Relaxed structures from a DFT study of H2O adsorbed on Si(100)-(2×1), with one OH and one H on each dimer, and every OH on the same side of the row

They can include metastable forms and reference structures, such as a clean host or a free molecule. Learned potentials proposed many of the starting structures, and made any amorphous part.

A slab (H26O5Si56), relaxed in r2SCAN+rVV10 with the first 32 atoms held:
87
Lattice="10.8715 0 0 0 10.8715 0 0 0 28" pbc="T T F"
H 0.806 0.806 5.006
H 6.239 0.804 5
H 1.912 1.912 5.006
H 7.35 1.914 5
H 3.524 3.524 5.006
H 8.957 3.522 5
H 4.63 4.63 5.006
H 10.068 4.632 5
H 0.804 6.239 5
H 6.242 6.242 5.006
H 7.348 7.348 5.006
H 1.914 7.35 5
H 3.522 8.957 5
H 8.959 8.959 5.006
H 4.632 10.068 5
H 10.066 10.066 5.006
Si 0 0 5.928
Si 5.436 0 5.928
Si 2.718 2.718 5.928
Si 8.154 2.718 5.928
Si 0 5.436 5.928
Si 5.436 5.436 5.928
Si 2.718 8.154 5.928
Si 8.154 8.154 5.928
Si 4.077 1.359 7.287
Si 9.513 1.359 7.287
Si 1.359 4.077 7.287
Si 6.795 4.077 7.287
Si 4.077 6.795 7.287
Si 9.513 6.795 7.287
Si 1.359 9.513 7.287
Si 6.795 9.513 7.287
Si 8.131 0.026 8.644
Si 5.459 2.703 8.644
Si 10.847 2.741 8.645
Si 8.171 5.411 8.643
Si 2.696 5.459 8.645
Si 0.027 8.134 8.642
Si 5.413 8.176 8.644
Si 2.735 10.847 8.643
Si 1.353 1.354 9.921
Si 4.08 4.084 9.926
Si 6.785 6.786 9.922
Si 9.52 9.519 9.917
Si 6.798 1.37 10.079
Si 9.507 4.075 10.081
Si 1.361 6.798 10.081
Si 4.072 9.51 10.079
Si 2.735 2.697 11.225
Si 8.18 8.129 11.214
Si 10.866 0.003 11.257
Si 5.429 5.441 11.268
Si 5.436 0.005 11.46
Si 8.152 2.722 11.494
Si 0.004 5.429 11.468
Si 2.725 8.147 11.489
Si 4.019 1.426 12.73
Si 1.443 3.992 12.682
Si 6.717 4.149 12.747
Si 9.449 6.852 12.727
Si 6.879 9.432 12.656
Si 1.293 9.582 12.727
Si 9.576 1.293 12.759
Si 4.132 6.719 12.774
Si 2.216 0.51 13.935
Si 0.511 2.236 13.949
Si 5.957 7.681 13.923
Si 10.366 8.655 13.932
Si 8.628 10.342 13.933
Si 4.921 3.222 13.959
Si 3.181 4.911 13.984
Si 7.65 5.948 13.95
H 2.584 0.131 15.337
H 10.728 8.294 15.34
H 5.296 2.834 15.352
H 8.017 5.601 15.356
O 0.055 2.682 15.482
O 2.637 5.226 15.502
O 5.522 8.226 15.453
O 8.008 10.633 15.456
H 2.305 8.485 15.73
H 2.674 6.17 15.79
H 6.112 8.894 15.824
H 0.607 3.354 15.897
H 8.536 0.309 16.045
H 3.788 8.097 15.965
O 2.869 7.821 16.138

A slab (H26O5Si56), relaxed in r2SCAN+rVV10 with the first 32 atoms held:
87
Lattice="10.8715 0 0 0 10.8715 0 0 0 28" pbc="T T F"
H 0.806 0.806 5.006
H 6.239 0.804 5
H 1.912 1.912 5.006
H 7.35 1.914 5
H 3.524 3.524 5.006
H 8.957 3.522 5
H 4.63 4.63 5.006
H 10.068 4.632 5
H 0.804 6.239 5
H 6.242 6.242 5.006
H 7.348 7.348 5.006
H 1.914 7.35 5
H 3.522 8.957 5
H 8.959 8.959 5.006
H 4.632 10.068 5
H 10.066 10.066 5.006
Si 0 0 5.928
Si 5.436 0 5.928
Si 2.718 2.718 5.928
Si 8.154 2.718 5.928
Si 0 5.436 5.928
Si 5.436 5.436 5.928
Si 2.718 8.154 5.928
Si 8.154 8.154 5.928
Si 4.077 1.359 7.287
Si 9.513 1.359 7.287
Si 1.359 4.077 7.287
Si 6.795 4.077 7.287
Si 4.077 6.795 7.287
Si 9.513 6.795 7.287
Si 1.359 9.513 7.287
Si 6.795 9.513 7.287
Si 8.132 0.024 8.643
Si 5.46 2.703 8.644
Si 10.848 2.74 8.644
Si 8.17 5.41 8.644
Si 2.696 5.46 8.644
Si 0.028 8.136 8.643
Si 5.412 8.175 8.644
Si 2.735 10.846 8.643
Si 1.352 1.352 9.922
Si 4.082 4.086 9.925
Si 6.784 6.786 9.923
Si 9.521 9.521 9.919
Si 6.799 1.367 10.077
Si 9.509 4.074 10.079
Si 1.365 6.801 10.081
Si 4.071 9.507 10.079
Si 2.739 2.695 11.22
Si 8.181 8.127 11.212
Si 10.868 0.003 11.264
Si 5.426 5.444 11.272
Si 5.435 0.002 11.457
Si 8.159 2.716 11.49
Si 0.005 5.432 11.463
Si 2.725 8.148 11.497
Si 4.016 1.419 12.727
Si 1.438 3.987 12.671
Si 6.724 4.143 12.735
Si 9.457 6.855 12.725
Si 6.879 9.431 12.653
Si 1.294 9.583 12.737
Si 9.577 1.292 12.77
Si 4.128 6.719 12.79
Si 2.218 0.508 13.944
Si 4.93 3.217 13.94
Si 7.656 5.941 13.934
Si 5.969 7.675 13.92
Si 10.371 8.652 13.941
Si 8.629 10.332 13.933
Si 0.519 2.237 13.952
Si 3.175 4.887 13.973
H 2.591 0.143 15.345
H 5.3 2.841 15.341
H 8.009 5.594 15.346
H 10.721 8.286 15.347
O 0.092 2.721 15.483
O 2.574 5.137 15.488
O 5.607 8.196 15.48
O 7.992 10.612 15.455
H 6.15 8.934 15.787
H 0.658 3.41 15.853
H 8.535 0.249 16.064
H 3.236 5.488 16.127
H 4.972 6.912 16.571
O 4.594 6.115 16.99
H 5.335 5.516 17.112
